Relaxed crystal structures

Ti2NbO (Cmmm), relaxed in r2SCAN:
{"group": "Cmmm", "cell": {"a": 4.602, "b": 8.31, "c": 2.87}, "sites": [["Nb", "2a", 0, 0, 0], ["Ti", "4j", 0, 0.325, 0.5], ["O", "2b", 0.5, 0, 0]]}
